Relaxed structures from a DFT study of Si on Hf's site in HfZrO4 (P-1)

They can include metastable forms and reference structures, such as a clean host or a free molecule. Learned potentials proposed many of the starting structures, and made any amorphous part.

A periodic cell (Hf23O96SiZr24, charge +1, atomic moments summing to 0.9 μB), relaxed in r2SCAN:
144
Lattice="4.2063 -10.4216 -5.2528 -4.2767 -10.3946 5.2606 -6.9153 -0.0147 -10.4522" pbc="T T T"
Zr -3.6 -10.638 -14.189
O -2.72 -9.234 -12.748
O -4.324 -11.298 -12.26
O -4.182 -6.105 -12.306
Zr -0.927 -10.192 -11.97
Hf -3.156 -12.812 -11.555
Hf -3.176 -7.65 -11.504
O -4.869 -13.886 -11.263
O -4.894 -8.682 -11.229
O -6.77 -16.825 -10.636
O -6.719 -11.7 -10.56
O -1.598 -11.698 -10.585
O -6.683 -6.494 -10.58
O -6.711 -1.265 -10.58
O -2.027 -9.142 -10.303
O -6.953 -19.437 -10.123
O -4.062 -17.439 -9.654
O -3.909 -12.175 -9.643
O -3.901 -6.958 -9.64
Si -5.403 -18.558 -9.544
Hf -5.632 -13.248 -9.37
Hf -0.462 -8.039 -9.372
Hf -5.601 -2.824 -9.363
Hf -5.632 -8.04 -9.347
Zr -7.834 -15.906 -8.981
Zr -2.77 -15.887 -8.951
Zr -2.701 -5.433 -8.953
Zr -7.853 -10.651 -8.919
Zr -2.718 -10.656 -8.926
Zr -7.824 -5.426 -8.941
O -4.485 -14.798 -8.662
O -4.451 -9.553 -8.646
O 0.722 -9.506 -8.639
O -4.416 -4.313 -8.649
O -6.249 -17.628 -8.259
O -1.131 -11.788 -7.961
O -6.239 -6.565 -7.951
O -1.128 -6.564 -7.996
O -6.23 -1.364 -7.963
O -6.281 -11.82 -7.939
O -6.729 -14.359 -7.696
O -1.657 -14.287 -7.744
O -6.754 -9.065 -7.698
O -1.605 -9.067 -7.71
O -6.729 -3.856 -7.718
O 1.684 -11.333 -7.065
O -3.46 -16.522 -7.041
O -8.565 -11.293 -6.997
O -3.444 -11.307 -7.018
O -8.546 -6.088 -7.021
O -3.431 -6.087 -7.031
Zr -5.108 -15.348 -6.684
Zr -5.162 -10.198 -6.725
Zr -0.014 -10.186 -6.745
Zr -5.151 -4.981 -6.739
Hf -2.277 -18.015 -6.307
Hf -7.388 -12.821 -6.296
Hf -2.236 -12.798 -6.317
Hf -7.37 -7.585 -6.321
Hf -2.259 -7.597 -6.323
O -3.983 -19.115 -5.996
O -9.098 -13.894 -6.008
O -3.973 -13.877 -6.008
O -3.981 -8.68 -6.02
O 1.226 -8.735 -6
O -3.957 -3.466 -6.029
O -9.089 -8.645 -5.914
O -5.865 -16.88 -5.402
O -0.716 -16.9 -5.359
O -0.687 -6.497 -5.364
O -5.844 -11.679 -5.313
O -0.694 -11.693 -5.345
O -5.884 -6.493 -5.319
O -6.294 -14.305 -5.069
O -1.174 -14.334 -5.126
O -6.308 -9.124 -5.084
O -1.153 -9.131 -5.113
O -6.278 -3.939 -5.099
O -1.144 -3.926 -5.118
O 2.11 -6.94 -4.462
O -3.013 -1.701 -4.452
O -3.058 -17.318 -4.446
O 2.115 -12.151 -4.449
O -8.181 -12.105 -4.426
O -3.024 -12.135 -4.425
O -3.02 -6.935 -4.432
Hf 0.404 -13.228 -4.154
Hf -4.739 -13.201 -4.091
Hf -4.719 -8.033 -4.116
Hf 0.411 -8.042 -4.148
Hf -4.713 -2.827 -4.131
Zr -1.836 -15.839 -3.713
Zr -6.996 -10.605 -3.706
Zr -1.824 -10.636 -3.703
Zr -1.802 -5.437 -3.716
O 1.575 -14.735 -3.459
O -3.566 -14.721 -3.412
O -3.552 -9.523 -3.406
O 1.579 -9.539 -3.429
O -8.847 -9.41 -3.432
O -3.521 -4.311 -3.422
O -0.258 -16.978 -2.758
O -0.239 -11.768 -2.727
O -5.415 -11.738 -2.719
O -5.365 -6.567 -2.726
O -0.204 -6.569 -2.739
O -0.739 -14.258 -2.502
O -5.87 -14.242 -2.461
O -5.873 -9.058 -2.463
O -0.728 -9.06 -2.489
O -0.665 -3.871 -2.501
O -0.732 -19.486 -2.401
O -2.571 -16.523 -1.808
O -7.725 -11.269 -1.824
O -2.56 -11.299 -1.796
O -2.532 -6.095 -1.81
Zr -4.287 -15.386 -1.503
Zr 0.846 -15.378 -1.534
Zr -4.271 -10.181 -1.488
Zr 0.843 -10.194 -1.517
Zr -4.26 -4.983 -1.514
Zr 0.921 -4.997 -1.549
Hf -1.363 -17.975 -1.062
Hf -6.522 -12.777 -1.062
Hf -1.373 -12.801 -1.082
Hf -1.352 -7.588 -1.086
Hf -1.339 -2.402 -1.092
O -3.085 -13.886 -0.786
O -3.067 -8.68 -0.775
O -3.055 -3.477 -0.799
O -4.944 -11.687 -0.097
O -0.287 -14.304 0.126
O -0.283 -9.13 0.132
O -0.227 -3.917 0.106
O -5.384 -9.116 0.178
O -2.14 -12.127 0.813
O -2.102 -6.926 0.801
Hf -3.835 -13.235 1.109
Hf -3.808 -8.01 1.12
Zr -6.055 -10.634 1.564
O -2.638 -14.759 1.789
O -2.632 -9.488 1.87
O -4.475 -11.765 2.522
Zr -3.358 -10.177 3.773

A periodic cell (Hf23O96SiZr24, charge +3, atomic moments summing to 0.9 μB), relaxed in r2SCAN:
144
Lattice="4.2063 -10.4216 -5.2528 -4.2767 -10.3946 5.2606 -6.9153 -0.0147 -10.4522" pbc="T T T"
Zr -3.631 -10.68 -14.138
O -2.484 -9.141 -12.943
O -4.322 -11.304 -12.262
O -4.243 -6.085 -12.292
Zr -0.924 -10.235 -11.921
Hf -3.156 -7.621 -11.556
Hf -3.151 -12.815 -11.542
O -4.875 -13.856 -11.268
O -4.846 -8.693 -11.256
O -6.685 -11.699 -10.555
O -1.58 -11.691 -10.562
O -6.695 -6.496 -10.567
O -6.741 -1.274 -10.532
O -2.047 -9.139 -10.333
O -6.841 -19.418 -10.186
O -4.568 -17.948 -9.995
O -3.887 -6.944 -9.67
O -3.885 -12.179 -9.632
Hf -5.6 -13.261 -9.377
Hf -5.585 -8.029 -9.382
Hf -0.487 -8.019 -9.384
Hf -5.593 -2.831 -9.35
Si -5.821 -18.678 -9.011
Zr -7.851 -15.853 -8.985
Zr -2.703 -5.424 -8.952
Zr -2.647 -15.733 -8.89
Zr -7.712 -10.693 -8.937
Zr -2.704 -10.641 -8.922
Zr -7.836 -5.396 -8.925
O -4.472 -14.855 -8.737
O -4.434 -9.552 -8.654
O 0.708 -9.495 -8.649
O -4.432 -4.326 -8.643
O -6.284 -17.266 -8.139
O -1.141 -6.554 -7.988
O -6.259 -11.816 -7.937
O -1.123 -11.793 -7.947
O -6.252 -6.586 -7.938
O -6.219 -1.37 -7.936
O -6.717 -14.327 -7.709
O -1.659 -14.294 -7.745
O -6.709 -9.08 -7.743
O -1.611 -9.06 -7.718
O -6.729 -3.856 -7.707
O -3.513 -16.613 -7.176
O -9.283 -8.553 -7.223
O 1.698 -11.321 -7.071
O -3.435 -11.295 -7.011
O -8.551 -11.227 -6.976
O -3.458 -6.097 -7.034
O -8.524 -6.022 -6.936
Zr -5.153 -15.406 -6.748
Zr -5.137 -10.191 -6.727
Zr -0.019 -10.182 -6.741
Zr -5.149 -4.972 -6.731
Hf -7.383 -7.623 -6.44
Hf -2.302 -18.019 -6.325
Hf -7.395 -12.824 -6.282
Hf -2.258 -12.792 -6.299
Hf -2.261 -7.587 -6.321
O -3.992 -19.122 -5.997
O -9.118 -13.859 -6.004
O -3.974 -13.927 -6.044
O -4.007 -8.656 -6.013
O 1.239 -8.745 -5.996
O -3.943 -3.456 -6.038
O -5.86 -16.885 -5.391
O -0.717 -16.901 -5.353
O -0.698 -6.487 -5.358
O -5.839 -11.67 -5.321
O -0.702 -11.683 -5.336
O -6.045 -6.489 -5.268
O -6.315 -14.31 -5.091
O -1.182 -14.334 -5.132
O -6.378 -9.104 -5.131
O -1.158 -9.118 -5.118
O -6.238 -3.893 -5.1
O -1.141 -3.91 -5.121
O -3.084 -17.286 -4.487
O 2.108 -6.929 -4.469
O -2.993 -1.687 -4.457
O -8.18 -12.098 -4.411
O -3.038 -12.131 -4.44
O 2.087 -12.142 -4.437
O -3.053 -6.901 -4.442
Hf 0.413 -8.022 -4.152
Hf -4.751 -13.208 -4.12
Hf 0.37 -13.216 -4.137
Hf -4.741 -8.008 -4.125
Hf -4.664 -2.787 -4.134
Zr -1.881 -15.804 -3.72
Zr -6.954 -10.613 -3.706
Zr -1.835 -10.616 -3.706
Zr -1.802 -5.428 -3.717
O 1.561 -14.724 -3.45
O -3.582 -14.697 -3.4
O -3.556 -9.484 -3.4
O 1.627 -9.494 -3.41
O -8.773 -9.365 -3.437
O -3.524 -4.302 -3.406
O -0.31 -16.921 -2.767
O -5.393 -11.736 -2.725
O -0.243 -11.74 -2.722
O -5.338 -6.545 -2.707
O -0.211 -6.546 -2.738
O -0.728 -19.491 -2.461
O -5.886 -14.235 -2.474
O -0.763 -14.222 -2.504
O -5.877 -9.042 -2.493
O -0.717 -9.043 -2.497
O -0.692 -3.83 -2.504
O -2.618 -16.523 -1.826
O -7.701 -11.254 -1.821
O -2.567 -11.285 -1.812
O -2.533 -6.108 -1.801
Zr -4.306 -15.368 -1.497
Zr 0.826 -15.339 -1.524
Zr -4.265 -10.166 -1.487
Zr 0.852 -10.176 -1.529
Zr -4.228 -4.989 -1.499
Zr 0.901 -4.986 -1.545
Hf -1.386 -17.937 -1.09
Hf -6.506 -12.766 -1.072
Hf -1.378 -12.772 -1.082
Hf -1.346 -7.59 -1.067
Hf -1.375 -2.414 -1.075
O -3.08 -13.864 -0.768
O -3.064 -3.471 -0.783
O -3.029 -8.727 -0.678
O 0.045 -16.733 -0.222
O -4.942 -11.655 -0.086
O -0.293 -14.248 0.133
O -0.247 -9.139 0.12
O -0.239 -3.915 0.118
O -5.398 -9.083 0.156
O -2.161 -12.016 0.818
O -2.124 -6.886 0.817
Hf -3.838 -13.213 1.098
Hf -3.871 -7.898 1.113
Zr -6.072 -10.582 1.553
O -2.65 -14.703 1.808
O -2.474 -9.321 1.968
O -4.437 -11.718 2.54
Zr -3.447 -10.314 3.761

A periodic cell (Hf11O48SiZr12), relaxed in r2SCAN:
72
Lattice="-6.0065 5.1987 -5.2178 -6.0416 -5.2094 -5.2139 -3.3502 0.0228 10.493" pbc="T T T"
O -8.587 -0.879 -7.067
Zr -10.29 0.255 -6.657
Hf -7.352 -2.313 -6.287
Hf -7.341 2.835 -6.259
O -9.035 1.722 -5.956
O -10.951 -1.269 -5.287
O -6.241 1.329 -5.061
O -11.336 1.314 -4.958
O -6.031 -3.747 -4.846
O -8.167 -1.666 -4.448
O -8.105 3.537 -4.412
Hf -9.838 -2.8 -4.072
Hf -9.751 2.388 -4.065
Zr -6.845 -0.304 -3.715
Zr -12.056 -0.197 -3.632
O -8.581 0.887 -3.358
O -5.315 -1.807 -2.997
O -10.469 -1.339 -2.674
O -5.341 3.78 -2.685
O -5.792 1.256 -2.434
O -10.904 1.36 -2.385
O -6.032 -4.145 -2.145
O -7.56 -0.933 -1.818
O -2.527 -0.902 -1.804
O -7.728 4.219 -1.793
O -12.774 -0.842 -1.719
Zr -9.31 0.214 -1.47
Zr -14.481 0.28 -1.375
Zr -4.182 0.257 -1.442
Hf -6.465 -2.472 -1.07
Hf -6.464 2.816 -1.049
O -8.222 -3.483 -0.695
O -8.148 1.699 -0.712
O -2.985 1.704 -0.726
O -4.923 -1.269 -0.167
O -10.046 -1.249 -0.065
O -10.502 1.314 0.191
O -5.34 1.308 0.178
O -7.247 -1.706 0.817
O -7.239 3.532 0.833
O -12.398 -1.657 0.852
Hf -8.953 -2.789 1.168
Hf -8.932 2.412 1.156
Zr -6.044 -0.226 1.528
Zr -11.215 -0.157 1.559
Zr -0.849 -0.155 1.593
O -7.734 -4.23 1.946
O -7.74 0.929 1.852
O -2.595 0.945 1.877
O -13.057 1.081 1.868
O -9.631 -1.302 2.505
O -4.464 -1.33 2.503
O -9.556 3.89 2.563
O -10.076 1.393 2.797
O -4.927 1.376 2.798
O -10.067 -3.832 2.898
O -6.766 -0.871 3.448
Zr -3.352 0.237 3.753
Zr -8.473 0.28 3.753
Hf -5.571 -2.357 4.171
Hf -5.557 2.846 4.199
O -7.271 1.77 4.497
O -7.295 -3.383 4.612
O -9.187 -1.163 5.066
O -4.079 -1.264 5.167
O -9.139 4.019 5.188
O -4.492 1.307 5.448
O -6.459 -1.737 6.086
Si -7.839 -2.822 6.254
Hf -8.038 2.407 6.394
Zr -5.172 -0.23 6.81
O -6.844 0.929 7.117

A periodic cell (Hf23O96SiZr24), relaxed in r2SCAN:
144
Lattice="4.2063 -10.4216 -5.2528 -4.2767 -10.3946 5.2606 -6.9153 -0.0147 -10.4522" pbc="T T T"
Zr -3.56 -10.611 -14.141
O -2.7 -9.374 -12.677
O -4.41 -11.412 -12.3
O -4.201 -6.137 -12.32
Zr -0.96 -10.182 -11.963
Hf -3.165 -12.824 -11.563
Hf -3.132 -7.708 -11.598
O -4.854 -13.929 -11.237
O -4.888 -8.702 -11.242
O -6.772 -16.823 -10.677
O -6.724 -11.703 -10.561
O -1.61 -11.704 -10.58
O -6.685 -6.496 -10.59
O -6.698 -1.24 -10.569
O -2.009 -9.126 -10.269
O -6.962 -19.391 -10.097
O -4.049 -17.401 -9.667
O -3.922 -12.154 -9.661
O -3.888 -6.969 -9.681
Si -5.428 -18.48 -9.497
Hf -5.631 -13.25 -9.37
Hf -5.61 -8.036 -9.371
Hf -0.456 -8.031 -9.373
Hf -5.602 -2.832 -9.375
Zr -7.786 -15.935 -8.982
Zr -2.768 -15.878 -8.958
Zr -2.712 -5.455 -8.983
Zr -7.818 -5.43 -8.952
Zr -7.851 -10.642 -8.925
Zr -2.716 -10.649 -8.933
O -4.42 -4.327 -8.67
O -4.456 -14.758 -8.65
O -4.448 -9.548 -8.646
O 0.724 -9.512 -8.646
O -6.246 -17.44 -8.251
O -1.132 -11.784 -7.969
O -6.233 -6.567 -7.967
O -1.129 -6.559 -8.004
O -6.228 -1.417 -7.952
O -6.277 -11.807 -7.944
O -6.734 -14.35 -7.706
O -1.648 -14.281 -7.745
O -6.755 -9.065 -7.703
O -1.598 -9.065 -7.704
O -6.734 -3.877 -7.725
O 1.686 -11.329 -7.073
O -3.451 -16.521 -7.048
O -8.557 -11.272 -6.99
O -3.444 -11.306 -7.021
O -8.552 -6.101 -7.048
O -3.429 -6.096 -7.046
Zr -5.151 -4.984 -6.751
Zr -5.131 -15.381 -6.718
Zr -5.167 -10.195 -6.732
Zr -0.014 -10.19 -6.749
Hf -2.28 -18.015 -6.315
Hf -7.39 -12.818 -6.309
Hf -2.25 -12.805 -6.321
Hf -7.372 -7.582 -6.325
Hf -2.255 -7.599 -6.325
O -3.982 -19.106 -5.995
O -9.097 -13.889 -6.022
O -3.98 -13.89 -6.015
O -3.978 -8.678 -6.025
O 1.224 -8.734 -6.006
O -3.959 -3.463 -6.045
O -9.097 -8.616 -5.892
O -5.858 -16.9 -5.417
O -0.71 -16.896 -5.37
O -0.699 -11.691 -5.355
O -0.686 -6.496 -5.371
O -5.848 -11.68 -5.326
O -5.866 -6.493 -5.332
O -6.302 -14.325 -5.089
O -1.168 -14.332 -5.133
O -6.304 -9.122 -5.091
O -1.15 -9.132 -5.111
O -6.268 -3.942 -5.1
O -1.145 -3.926 -5.127
O 2.116 -12.129 -4.469
O 2.106 -6.924 -4.483
O -3.005 -1.707 -4.457
O -3.042 -17.319 -4.448
O -8.183 -12.108 -4.432
O -3.028 -12.145 -4.428
O -3.014 -6.936 -4.434
Hf 0.42 -13.211 -4.165
Hf 0.42 -8.04 -4.152
Hf -4.752 -13.207 -4.111
Hf -4.721 -8.025 -4.125
Hf -4.71 -2.82 -4.141
Zr -1.836 -15.829 -3.725
Zr -7.012 -10.597 -3.705
Zr -1.828 -10.636 -3.709
Zr -1.795 -5.428 -3.72
O 1.58 -14.729 -3.473
O -3.572 -14.72 -3.421
O -3.556 -9.527 -3.418
O 1.602 -9.516 -3.419
O -8.841 -9.348 -3.417
O -3.526 -4.318 -3.436
O -0.27 -16.976 -2.782
O -0.257 -11.768 -2.743
O -5.407 -11.733 -2.73
O -5.362 -6.561 -2.735
O -0.207 -6.572 -2.748
O -0.74 -14.254 -2.51
O -5.877 -14.239 -2.478
O -5.874 -9.052 -2.475
O -0.727 -9.064 -2.498
O -0.669 -3.869 -2.505
O -0.73 -19.486 -2.397
O -2.578 -16.513 -1.821
O -7.722 -11.269 -1.84
O -2.56 -11.292 -1.794
O -2.525 -6.089 -1.812
Zr 0.849 -15.37 -1.55
Zr 0.938 -5.006 -1.568
Zr -4.295 -15.38 -1.509
Zr -4.278 -10.183 -1.499
Zr 0.857 -10.208 -1.529
Zr -4.251 -4.978 -1.52
Hf -1.367 -17.963 -1.073
Hf -6.527 -12.768 -1.081
Hf -1.372 -12.801 -1.083
Hf -1.35 -7.594 -1.093
Hf -1.328 -2.384 -1.087
O -3.089 -13.878 -0.793
O -3.071 -8.676 -0.787
O -3.05 -3.466 -0.813
O -4.945 -11.685 -0.099
O -0.282 -14.305 0.121
O -0.281 -9.128 0.127
O -0.225 -3.914 0.095
O -5.385 -9.119 0.171
O -2.14 -12.128 0.817
O -2.106 -6.93 0.792
Hf -3.83 -13.244 1.113
Hf -3.812 -8.012 1.112
Zr -6.05 -10.635 1.563
O -2.629 -14.755 1.794
O -2.631 -9.485 1.872
O -4.463 -11.761 2.527
Zr -3.349 -10.149 3.797

A periodic cell (Hf11O48SiZr12), relaxed in r2SCAN:
72
Lattice="-6.0065 5.1987 -5.2178 -6.0416 -5.2094 -5.2139 -3.3502 0.0228 10.493" pbc="T T T"
O -8.58 -0.905 -7.081
Zr -10.292 0.206 -6.672
Hf -7.343 -2.381 -6.292
Hf -7.341 2.797 -6.279
O -9.041 1.69 -5.982
O -10.957 -1.304 -5.3
O -6.244 1.287 -5.086
O -6.207 -3.875 -5.007
O -11.342 1.273 -4.978
O -8.168 -1.712 -4.461
O -8.101 3.491 -4.429
Hf -9.848 -2.836 -4.096
Hf -9.754 2.352 -4.092
Zr -6.852 -0.336 -3.751
Zr -12.067 -0.227 -3.635
O -8.585 0.844 -3.386
O -5.269 -1.853 -3.045
O -10.475 -1.371 -2.691
O -5.333 3.747 -2.701
O -5.792 1.221 -2.464
O -10.898 1.331 -2.401
O -6.022 -4.171 -2.193
O -7.54 -0.975 -1.848
O -2.505 -0.916 -1.813
O -7.725 4.184 -1.812
O -12.769 -0.847 -1.709
Zr -9.303 0.177 -1.494
Zr -4.178 0.224 -1.47
Zr -14.515 0.253 -1.375
Hf -6.457 -2.518 -1.088
Hf -6.463 2.785 -1.07
O -3.022 1.698 -0.768
O -8.202 -3.53 -0.71
O -8.148 1.663 -0.732
O -4.916 -1.309 -0.195
O -10.033 -1.283 -0.085
O -10.504 1.278 0.171
O -5.351 1.268 0.155
O -12.384 -1.703 0.844
O -7.241 -1.738 0.792
O -7.24 3.5 0.822
Hf -8.946 -2.817 1.142
Hf -8.932 2.378 1.137
Zr -6.043 -0.256 1.506
Zr -0.85 -0.193 1.547
Zr -11.199 -0.207 1.551
O -7.745 0.888 1.83
O -2.611 0.901 1.845
O -13.039 1.058 1.86
O -7.724 -4.237 1.963
O -4.466 -1.367 2.481
O -9.618 -1.339 2.49
O -9.538 3.863 2.551
O -10.081 -3.861 2.824
O -4.934 1.347 2.771
O -10.074 1.364 2.774
O -6.763 -0.909 3.436
Zr -8.475 0.24 3.737
Zr -3.346 0.204 3.721
Hf -5.558 -2.388 4.152
Hf -5.563 2.818 4.179
O -7.271 1.736 4.47
O -7.338 -3.372 4.656
O -9.194 -1.198 5.048
O -4.062 -1.293 5.141
O -9.115 3.944 5.175
O -4.481 1.281 5.405
O -6.376 -1.754 6.09
Si -7.706 -2.792 6.292
Hf -8.039 2.372 6.371
Zr -5.125 -0.217 6.8
O -6.844 0.877 7.083

A periodic cell (Hf11O48SiZr12), relaxed in r2SCAN:
72
Lattice="-6.0065 5.1987 -5.2178 -6.0416 -5.2094 -5.2139 -3.3502 0.0228 10.493" pbc="T T T"
O -8.574 -0.889 -7.083
Zr -10.305 0.252 -6.697
Hf -7.373 -2.319 -6.3
Hf -7.343 2.811 -6.275
O -9.042 1.723 -6
O -10.937 -1.277 -5.327
O -6.236 1.334 -5.079
O -11.335 1.292 -5.011
O -5.862 -3.742 -4.89
O -8.139 -1.708 -4.443
O -8.078 3.52 -4.418
Hf -9.815 -2.828 -4.124
Hf -9.745 2.385 -4.094
Zr -6.84 -0.288 -3.681
Zr -12.033 -0.229 -3.683
O -8.586 0.888 -3.38
O -10.475 -1.363 -2.712
O -5.319 3.841 -2.72
O -5.378 -1.347 -2.622
O -10.917 1.352 -2.455
O -5.806 1.353 -2.466
O -5.966 -4.011 -2.247
O -12.794 -0.921 -1.798
O -7.697 -0.949 -1.797
O -2.532 -0.919 -1.835
O -7.676 4.27 -1.803
Zr -14.502 0.174 -1.508
Zr -9.337 0.205 -1.504
Zr -4.27 0.174 -1.498
Hf -6.444 -2.394 -1.069
Hf -6.461 2.813 -1.077
O -8.173 1.726 -0.756
O -2.981 1.682 -0.76
O -8.213 -3.471 -0.735
O -10.048 -1.276 -0.081
O -4.887 -1.276 -0.051
O -5.359 1.286 0.144
O -10.495 1.294 0.166
O -12.383 -1.68 0.822
O -7.233 -1.719 0.833
O -7.229 3.499 0.805
Hf -8.937 -2.816 1.132
Hf -8.914 2.378 1.133
Zr -11.147 -0.22 1.54
Zr -6.023 -0.226 1.549
Zr -0.836 -0.144 1.581
O -7.76 -4.31 1.846
O -7.74 0.897 1.837
O -12.99 0.963 1.779
O -2.579 0.928 1.852
O -9.599 -1.342 2.5
O -4.415 -1.349 2.531
O -9.564 3.857 2.534
O -4.913 1.348 2.775
O -10.07 1.361 2.782
O -10.079 -3.869 2.868
O -6.745 -0.894 3.458
Zr -3.331 0.246 3.748
Zr -8.476 0.254 3.764
Hf -5.49 -2.364 4.096
Hf -5.556 2.818 4.167
O -7.145 -3.565 4.421
O -7.271 1.752 4.476
O -9.215 -1.156 5.077
O -4.095 -1.267 5.176
O -9.142 4.02 5.158
O -4.491 1.284 5.426
Si -7.626 -3.136 5.954
O -6.552 -1.853 6.031
Hf -8.038 2.416 6.372
Zr -5.213 -0.242 6.797
O -6.871 0.894 7.063

A periodic cell (Hf23O96SiZr24, charge +2), relaxed in r2SCAN:
144
Lattice="4.2063 -10.4216 -5.2528 -4.2767 -10.3946 5.2606 -6.9153 -0.0147 -10.4522" pbc="T T T"
Zr -3.621 -10.652 -14.222
O -2.584 -8.939 -12.9
O -4.277 -11.234 -12.26
O -4.147 -6.096 -12.327
Zr -0.885 -10.216 -11.981
Hf -3.156 -12.797 -11.553
Hf -3.232 -7.601 -11.366
O -4.874 -13.866 -11.266
O -4.894 -8.688 -11.201
O -6.782 -16.804 -10.575
O -6.71 -11.692 -10.561
O -1.583 -11.692 -10.593
O -6.676 -6.497 -10.572
O -6.711 -1.3 -10.593
O -2.046 -9.142 -10.341
O -6.907 -19.5 -10.209
Si -5.312 -18.734 -9.653
O -4.113 -17.5 -9.646
O -3.899 -12.169 -9.643
O -3.927 -6.939 -9.579
Hf -5.624 -13.235 -9.369
Hf -0.467 -8.031 -9.384
Hf -5.598 -2.817 -9.373
Hf -5.666 -8.053 -9.321
Zr -7.921 -15.819 -9.003
Zr -2.787 -15.894 -8.944
Zr -7.85 -10.661 -8.929
Zr -2.71 -10.646 -8.927
Zr -7.833 -5.419 -8.931
Zr -2.69 -5.392 -8.914
O -4.492 -14.799 -8.654
O 0.705 -9.516 -8.662
O -4.448 -9.55 -8.648
O -4.422 -4.313 -8.643
O -6.247 -18.092 -8.227
O -1.122 -11.785 -7.963
O -1.126 -6.563 -7.992
O -6.233 -1.309 -7.975
O -6.268 -11.816 -7.937
O -6.246 -6.558 -7.939
O -6.729 -14.367 -7.694
O -1.665 -14.291 -7.742
O -6.753 -9.066 -7.71
O -1.608 -9.058 -7.729
O -6.724 -3.822 -7.721
O 1.696 -11.316 -7.059
O -3.484 -16.528 -7.041
O -8.569 -11.326 -7.016
O -3.425 -11.294 -7.012
O -8.545 -6.082 -6.998
O -3.42 -6.06 -7.001
Zr -5.088 -15.305 -6.658
Zr -5.149 -10.202 -6.731
Zr -0.009 -10.178 -6.75
Zr -5.156 -4.968 -6.73
Hf -2.273 -18.018 -6.31
Hf -7.388 -12.828 -6.295
Hf -2.214 -12.786 -6.318
Hf -7.35 -7.584 -6.336
Hf -2.258 -7.594 -6.322
O -3.992 -19.105 -6.021
O -9.098 -13.911 -6.007
O -3.956 -13.847 -6.004
O -9.029 -8.723 -5.989
O -3.984 -8.662 -6.03
O 1.242 -8.733 -6.004
O -3.965 -3.452 -6.03
O -5.876 -16.861 -5.391
O -0.681 -6.495 -5.358
O -0.713 -16.899 -5.347
O -5.824 -11.687 -5.319
O -0.678 -11.684 -5.346
O -5.896 -6.493 -5.305
O -6.277 -14.299 -5.06
O -1.173 -14.335 -5.121
O -6.295 -9.135 -5.097
O -1.149 -9.126 -5.124
O -6.287 -3.939 -5.094
O -1.147 -3.927 -5.12
O 2.106 -6.933 -4.461
O -3.054 -17.33 -4.441
O -8.153 -12.144 -4.42
O -3 -12.14 -4.414
O 2.114 -12.142 -4.445
O -3.013 -6.943 -4.42
O -3 -1.723 -4.435
Hf 0.413 -8.031 -4.155
Hf -4.716 -13.194 -4.083
Hf 0.393 -13.233 -4.147
Hf -4.719 -8.028 -4.121
Hf -4.714 -2.83 -4.127
Zr -1.831 -15.842 -3.706
Zr -6.946 -10.632 -3.72
Zr -1.817 -10.624 -3.706
Zr -1.804 -5.435 -3.712
O -8.795 -9.54 -3.497
O -3.568 -14.739 -3.42
O 1.575 -14.731 -3.447
O -3.555 -9.529 -3.418
O 1.608 -9.512 -3.422
O -3.529 -4.321 -3.421
O -0.244 -16.977 -2.734
O -5.388 -11.75 -2.708
O -0.226 -11.76 -2.727
O -5.38 -6.567 -2.717
O -0.199 -6.561 -2.732
O -0.74 -14.256 -2.501
O -5.87 -14.246 -2.458
O -5.871 -9.06 -2.476
O -0.716 -9.052 -2.499
O -0.671 -3.865 -2.499
O -0.738 -19.479 -2.431
O -2.557 -16.518 -1.797
O -7.692 -11.26 -1.799
O -2.545 -11.277 -1.792
O -2.525 -6.083 -1.798
Zr -4.28 -15.395 -1.499
Zr 0.845 -15.378 -1.514
Zr -4.267 -10.175 -1.494
Zr 0.847 -10.192 -1.52
Zr -4.263 -4.985 -1.511
Zr 0.894 -4.998 -1.531
Hf -1.342 -17.97 -1.053
Hf -1.374 -12.79 -1.09
Hf -1.355 -7.589 -1.084
Hf -1.351 -2.409 -1.101
Hf -6.515 -12.787 -1.05
O -3.093 -13.874 -0.799
O -3.075 -8.66 -0.787
O -3.062 -3.472 -0.793
O -4.943 -11.68 -0.094
O -0.293 -14.273 0.126
O -0.29 -9.13 0.127
O -0.233 -3.928 0.103
O -5.392 -9.114 0.159
O -2.138 -12.137 0.806
O -2.092 -6.933 0.817
Hf -3.859 -13.207 1.088
Hf -3.812 -8.011 1.118
Zr -6.07 -10.62 1.554
O -2.68 -14.747 1.777
O -2.643 -9.518 1.832
O -4.479 -11.761 2.513
Zr -3.38 -10.229 3.715
